Relaxed surfaces of InReFe2 (Cmcm)

Miller indices refer to the conventional cell with roughly a = 3.0 Å, b = 57.1 Å, c = 3.0 Å. A slab's termination, or an adsorbate's site, needn't be the most stable one. Unless it was free, the lattice is the bulk crystal's, which may come from another functional.

A (010) slab (8 Fe, 4 In and 4 Re atoms, net moment 22 μB), relaxed in r2SCAN:
16
Lattice="2.9823 0 0 0 2.9977 0 0 0 40.1665" pbc="T T F"
In 2.237 0 7.234
In 2.237 0 10.22
Re 0.746 1.499 12.302
Re 2.237 0 13.766
Fe 0.746 1.499 15.358
Fe 2.237 0 16.679
Fe 0.746 1.499 18.051
Fe 2.237 0 19.413
Fe 0.746 1.499 20.754
Fe 2.237 0 22.115
Fe 0.746 1.499 23.487
Fe 2.237 0 24.809
Re 0.746 1.499 26.4
Re 2.237 0 27.864
In 0.746 1.499 29.947
In 0.746 1.499 32.932

A (131) slab (40 Fe, 20 In and 20 Re atoms, net moment 109.7 μB), relaxed in r2SCAN with the first 32 atoms held:
80
Lattice="4.2285 0 0 1.0408 28.6471 0 0 0 25.764" pbc="T T F"
Fe 3.714 14.521 10.855
Fe 1.599 15.873 11.006
Fe 3.714 17.236 11.157
Fe 1.599 18.549 11.304
In 3.724 0.877 11.462
Re 3.714 20.127 11.479
Re 1.599 21.591 11.642
In 3.724 3.841 11.793
In 3.714 23.636 11.87
Re 1.61 5.886 12.02
Re 3.724 7.35 12.183
In 3.714 26.6 12.2
Fe 1.61 8.928 12.359
Fe 3.724 10.241 12.505
Fe 1.61 11.604 12.657
Fe 3.724 12.956 12.808
Fe 1.61 14.287 12.956
Fe 3.724 15.639 13.107
Fe 1.61 17.002 13.259
Fe 3.724 18.315 13.405
In 1.621 0.643 13.564
Re 1.61 19.893 13.581
Re 3.724 21.357 13.744
In 1.621 3.607 13.894
In 1.61 23.402 13.971
Re 3.735 5.652 14.122
Re 1.621 7.116 14.285
In 1.61 26.366 14.302
Fe 3.735 8.694 14.46
Fe 1.621 10.007 14.607
Fe 3.735 11.37 14.759
Fe 1.621 12.722 14.909
In 3.718 5.301 6.65
In 3.733 2.575 7.773
Re 1.599 6.645 7.872
Re 3.713 7.921 8.065
Fe 1.598 9.448 8.157
Fe 3.714 10.716 8.405
Fe 1.602 12.057 8.567
Fe 3.716 13.408 8.694
Fe 1.598 14.751 8.845
Fe 3.71 16.122 8.987
Fe 1.593 17.504 9.14
In 1.619 0.815 9.205
Fe 3.707 18.809 9.187
In 1.593 23.57 9.217
In 1.598 4.207 9.429
Re 1.594 20.382 9.438
Re 3.709 21.7 9.588
Re 3.717 6.145 9.9
In 1.663 26.58 9.902
Re 1.604 7.626 10.158
Fe 3.718 9.179 10.278
Fe 1.604 10.471 10.433
Fe 3.718 11.846 10.608
Fe 1.603 13.186 10.74
Fe 3.732 14.057 15.024
Fe 1.616 15.397 15.156
Fe 3.731 16.772 15.331
Fe 1.616 18.064 15.486
Re 3.731 19.617 15.606
In 3.671 0.662 15.862
Re 1.618 21.098 15.864
Re 1.626 5.543 16.176
Re 3.741 6.861 16.326
In 3.736 23.036 16.335
In 3.742 3.673 16.547
Fe 1.627 8.434 16.577
Fe 3.741 9.739 16.624
In 3.715 26.428 16.559
Fe 1.625 11.12 16.777
Fe 3.737 12.492 16.919
Fe 1.619 13.835 17.07
Fe 3.732 15.185 17.197
Fe 1.621 16.527 17.36
Fe 3.737 17.795 17.607
Re 1.621 19.322 17.699
Re 3.736 20.598 17.892
In 1.602 24.668 17.991
In 1.617 21.942 19.114

A (041) slab (32 Fe, 16 In and 16 Re atoms, net moment 89.8 μB), relaxed in r2SCAN with the first 28 atoms held:
64
Lattice="2.9977 0 0 1.4988 29.0891 0 0 0 27.3239" pbc="T T F"
Re 1.499 5.245 11.336
Fe 2.998 12.513 11.335
In 2.998 0.006 11.762
Fe 2.998 15.156 11.889
Fe 1.499 8.241 11.964
In 1.499 23.106 12.031
In 2.998 2.926 12.374
Fe 2.998 17.791 12.441
Fe 1.499 10.876 12.516
In 1.499 26.025 12.643
Re 2.998 6.381 13.098
Fe 1.499 13.518 13.07
Re 2.998 20.786 13.069
Fe 1.499 16.192 13.63
Fe 2.998 9.228 13.694
Re 1.499 19.039 14.226
Re 1.499 4.634 14.255
Fe 2.998 11.902 14.254
In 1.499 28.484 14.681
Fe 2.998 14.544 14.808
Fe 1.499 7.629 14.883
In 1.499 22.495 14.95
In 2.998 2.314 15.293
Fe 1.499 10.264 15.435
Fe 2.998 17.179 15.36
In 1.499 25.414 15.562
Fe 1.499 12.907 15.988
Re 2.998 20.175 15.988
Re 2.998 7.604 7.545
Fe 2.998 10.439 7.96
Re 1.499 5.853 8.436
Fe 2.998 13.053 8.524
In 2.998 0.493 8.789
In 1.499 23.453 8.943
Fe 1.499 8.913 9.087
Fe 2.998 15.676 9.074
In 2.998 3.519 9.239
In 1.499 26.555 9.536
Fe 1.499 11.486 9.637
Fe 2.998 18.307 9.636
Re 2.998 6.992 10.189
Fe 1.499 14.129 10.181
Re 2.998 21.384 10.267
Fe 1.499 16.799 10.73
Fe 2.998 9.839 10.83
Re 1.499 19.642 11.262
Re 2.998 5.778 16.062
Fe 1.499 15.581 16.494
Fe 2.998 8.621 16.594
Re 1.499 4.036 17.056
Fe 2.998 11.291 17.143
Re 1.499 18.428 17.135
Fe 1.499 7.113 17.688
Fe 2.998 13.934 17.686
In 1.499 27.954 17.788
In 1.499 21.901 18.085
Fe 2.998 16.507 18.237
Fe 1.499 9.744 18.25
In 2.998 1.967 18.381
In 1.499 24.927 18.535
Fe 1.499 12.367 18.8
Re 2.998 19.568 18.888
Fe 1.499 14.981 19.364
Re 1.499 17.816 19.779

A (130) slab (32 Fe, 16 In and 16 Re atoms, net moment 89.9 μB), relaxed in r2SCAN with the first 28 atoms held:
64
Lattice="2.9823 0 0 0 28.8239 0 0 0 26.8523" pbc="T T F"
Fe 0.746 15.892 11.101
In 2.237 5.276 11.26
Fe 0.746 13.225 11.522
Re 2.237 23.152 11.472
In 2.237 2.33 11.725
Fe 0.746 10.566 11.942
Fe 2.237 20.129 11.949
In 0.746 28.364 12.166
Re 0.746 7.543 12.42
Fe 2.237 17.469 12.369
In 0.746 25.418 12.631
Fe 2.237 14.803 12.79
Fe 2.237 12.104 13.217
Re 0.746 21.931 13.182
Fe 0.746 19.058 13.636
Re 2.237 9.231 13.67
Fe 0.746 16.359 14.062
In 2.237 5.744 14.221
Re 2.237 23.62 14.433
Fe 0.746 13.693 14.483
In 2.237 2.798 14.686
Fe 0.746 11.033 14.903
Fe 2.237 20.597 14.91
In 0.746 0.008 15.127
Fe 2.237 17.937 15.33
Re 0.746 8.01 15.381
In 0.746 25.886 15.592
Fe 2.237 15.27 15.751
Re 0.746 20.941 7.543
Fe 0.746 18.122 7.817
In 2.237 5.014 8.186
Fe 0.746 15.49 8.255
Re 2.237 22.65 8.517
In 2.237 1.939 8.65
Fe 0.746 12.842 8.676
Fe 2.237 19.588 9.047
Fe 0.746 10.178 9.107
In 0.746 27.95 9.098
In 0.746 24.939 9.415
Fe 2.237 16.997 9.455
Re 0.746 7.055 9.568
Fe 2.237 14.332 9.864
Re 0.746 21.459 10.236
Fe 2.237 11.635 10.279
Re 2.237 8.762 10.667
Fe 0.746 18.583 10.736
Fe 2.237 12.58 16.116
Re 0.746 22.4 16.185
Re 2.237 9.703 16.616
Fe 0.746 19.527 16.573
Fe 0.746 16.83 16.988
Re 2.237 24.107 17.284
In 2.237 6.223 17.437
Fe 0.746 14.165 17.397
Fe 2.237 20.984 17.745
In 2.237 3.212 17.754
Fe 0.746 11.574 17.806
In 0.746 0.4 18.202
Fe 2.237 18.321 18.176
Re 0.746 8.513 18.335
Fe 2.237 15.672 18.597
In 0.746 26.148 18.666
Fe 2.237 13.04 19.035
Re 2.237 10.221 19.309

A (150) slab (32 Fe, 16 In and 16 Re atoms, net moment 90.3 μB), relaxed in r2SCAN with the first 26 atoms held:
64
Lattice="2.9823 0 0 0 29.4408 0 0 0 27.8789" pbc="T T F"
Fe 0.746 17.085 11.595
Re 2.237 9.953 11.922
Fe 2.237 21.386 12.013
In 0.746 26.717 12.159
Fe 0.746 14.474 12.282
Fe 2.237 18.782 12.698
In 2.237 6.539 12.821
Fe 0.746 11.87 12.967
Re 0.746 23.303 13.058
Fe 2.237 16.171 13.385
In 2.237 3.655 13.58
Re 0.746 8.911 13.746
Fe 0.746 20.49 13.798
Fe 2.237 13.529 14.081
Re 2.237 25.109 14.132
In 0.746 0.923 14.299
Fe 0.746 17.848 14.494
Re 2.237 10.716 14.821
Fe 2.237 22.149 14.912
In 0.746 27.48 15.058
Fe 0.746 15.237 15.181
Fe 2.237 19.545 15.597
In 2.237 7.302 15.72
Fe 0.746 12.633 15.866
Re 0.746 24.066 15.957
Fe 2.237 16.934 16.284
Re 0.746 21.754 7.538
Fe 0.746 19.003 8.105
In 0.746 28.878 8.326
Re 2.237 23.543 8.357
Fe 0.746 16.416 8.81
In 0.746 25.925 9.029
Fe 2.237 20.584 9.188
Fe 0.746 13.806 9.498
In 2.237 6.016 9.752
Fe 2.237 18.032 9.848
Fe 0.746 11.174 10.2
Re 0.746 22.568 10.193
In 2.237 2.978 10.521
Fe 2.237 15.411 10.519
Re 0.746 8.159 10.954
Fe 0.746 19.733 10.963
Fe 2.237 12.761 11.202
Re 2.237 24.39 11.249
In 0.746 0.172 11.296
In 2.237 4.407 16.583
Re 0.746 9.629 16.63
Fe 0.746 21.258 16.677
Fe 2.237 14.287 16.916
Re 2.237 25.861 16.925
In 0.746 1.601 17.358
Fe 0.746 18.608 17.36
Re 2.237 11.451 17.686
Fe 2.237 22.845 17.679
Fe 0.746 15.987 18.031
In 0.746 28.004 18.127
Fe 2.237 20.213 18.381
Fe 0.746 13.435 18.691
In 2.237 8.094 18.85
Fe 2.237 17.603 19.069
Re 0.746 10.476 19.522
In 2.237 5.141 19.553
Fe 2.237 15.016 19.774
Re 2.237 12.266 20.341

A (110) slab (32 Fe, 16 In and 16 Re atoms, net moment 88.7 μB), relaxed in r2SCAN with the first 22 atoms held:
64
Lattice="2.9823 0 0 0 28.5104 0 0 0 26.3086" pbc="T T F"
Fe 0.746 18.007 11.054
Fe 0.746 15.279 11.198
Fe 0.746 12.582 11.34
Fe 0.746 9.894 11.481
Re 0.746 6.838 11.642
Re 2.237 22.461 12.321
Fe 2.237 19.405 12.481
Fe 2.237 16.716 12.623
Fe 2.237 14.02 12.765
Fe 2.237 11.292 12.909
Re 2.237 8.387 13.062
In 2.237 4.861 13.247
In 2.237 1.883 13.404
In 0.746 27.573 13.552
In 0.746 24.595 13.709
Re 0.746 21.069 13.895
Fe 0.746 18.164 14.048
Fe 0.746 15.436 14.191
Fe 0.746 12.74 14.333
Fe 0.746 10.051 14.475
Re 0.746 6.995 14.636
Re 2.237 22.618 15.314
In 2.237 4.956 7.049
In 2.237 1.835 7.113
In 0.746 27.409 7.235
In 0.746 24.311 7.611
Fe 0.746 17.914 8.151
Re 0.746 20.714 8.217
Fe 0.746 9.52 8.433
Fe 0.746 15.159 8.385
Fe 0.746 12.345 8.532
Re 0.746 6.829 8.642
Re 2.237 22.437 9.277
Fe 2.237 19.201 9.526
Fe 2.237 16.564 9.665
Fe 2.237 13.832 9.795
Fe 2.237 11.075 9.925
In 2.237 4.761 10.144
Re 2.237 8.26 10.114
In 2.237 1.767 10.244
In 0.746 27.446 10.338
In 0.746 24.484 10.733
Re 0.746 20.936 10.858
Fe 2.237 19.561 15.424
Fe 2.237 16.867 15.545
Fe 2.237 14.172 15.696
Fe 2.237 11.463 15.832
Re 2.237 8.558 16.041
In 2.237 2.068 16.479
In 2.237 5.057 16.5
In 0.746 27.813 16.597
Re 0.746 21.158 16.925
In 0.746 24.855 16.907
Fe 0.746 18.284 16.958
Fe 0.746 15.593 17.095
Fe 0.746 12.922 17.248
Fe 0.746 10.301 17.411
Re 0.746 7.222 17.641
Re 2.237 22.725 18.059
Fe 2.237 19.562 18.306
Fe 2.237 16.936 18.459
Fe 2.237 14.303 18.596
Re 2.237 8.822 18.785
Fe 2.237 11.651 18.768

A (021) slab (32 Fe, 16 In and 16 Re atoms, net moment 89.5 μB), relaxed in r2SCAN with the first 26 atoms held:
64
Lattice="2.9977 0 0 1.4988 28.6268 0 0 0 26.2456" pbc="T T F"
In 2.998 0.706 11.045
Fe 1.499 14.28 10.968
Fe 1.499 16.997 11.253
In 2.998 3.672 11.356
Re 1.499 19.89 11.556
Re 2.998 7.183 11.724
In 1.499 23.402 11.923
Fe 2.998 10.076 12.027
In 1.499 26.368 12.234
Fe 2.998 12.793 12.312
Fe 2.998 15.478 12.593
Fe 2.998 18.156 12.873
Re 1.499 5.563 13.053
Re 2.998 21.2 13.192
Fe 1.499 8.607 13.372
Fe 1.499 11.285 13.653
Fe 1.499 13.97 13.934
In 2.998 0.395 14.011
Fe 1.499 16.687 14.219
In 2.998 3.361 14.322
Re 1.499 19.58 14.522
Re 2.998 6.872 14.69
In 1.499 23.091 14.889
Fe 2.998 9.765 14.993
In 1.499 26.057 15.2
Fe 2.998 12.482 15.278
Re 2.998 21.685 7.485
Fe 1.499 9.175 7.599
Fe 1.499 11.903 7.909
In 2.998 1.074 8.006
In 2.998 4.217 8.206
Fe 1.499 14.631 8.177
Fe 1.499 17.423 8.349
Re 1.499 20.109 8.565
In 1.499 23.761 8.755
Re 2.998 7.553 8.879
Fe 2.998 10.375 9.114
In 1.499 26.747 9.093
Fe 2.998 13.093 9.391
Fe 2.998 15.805 9.656
Fe 2.998 18.465 9.937
Re 1.499 5.847 10.07
Re 2.998 21.483 10.201
Fe 1.499 8.896 10.435
Fe 1.499 11.587 10.736
Fe 2.998 15.176 15.509
Fe 2.998 17.867 15.811
Re 1.499 5.279 16.045
Re 2.998 20.916 16.176
Fe 1.499 8.298 16.309
Fe 1.499 10.958 16.589
Fe 1.499 13.669 16.855
Fe 1.499 16.387 17.132
In 2.998 0.015 17.153
Re 1.499 19.21 17.367
In 2.998 3.001 17.491
Re 2.998 6.653 17.68
Fe 2.998 9.34 17.897
In 1.499 22.546 18.04
Fe 2.998 12.132 18.068
In 1.499 25.688 18.24
Fe 2.998 14.859 18.336
Fe 2.998 17.588 18.647
Re 1.499 5.077 18.761
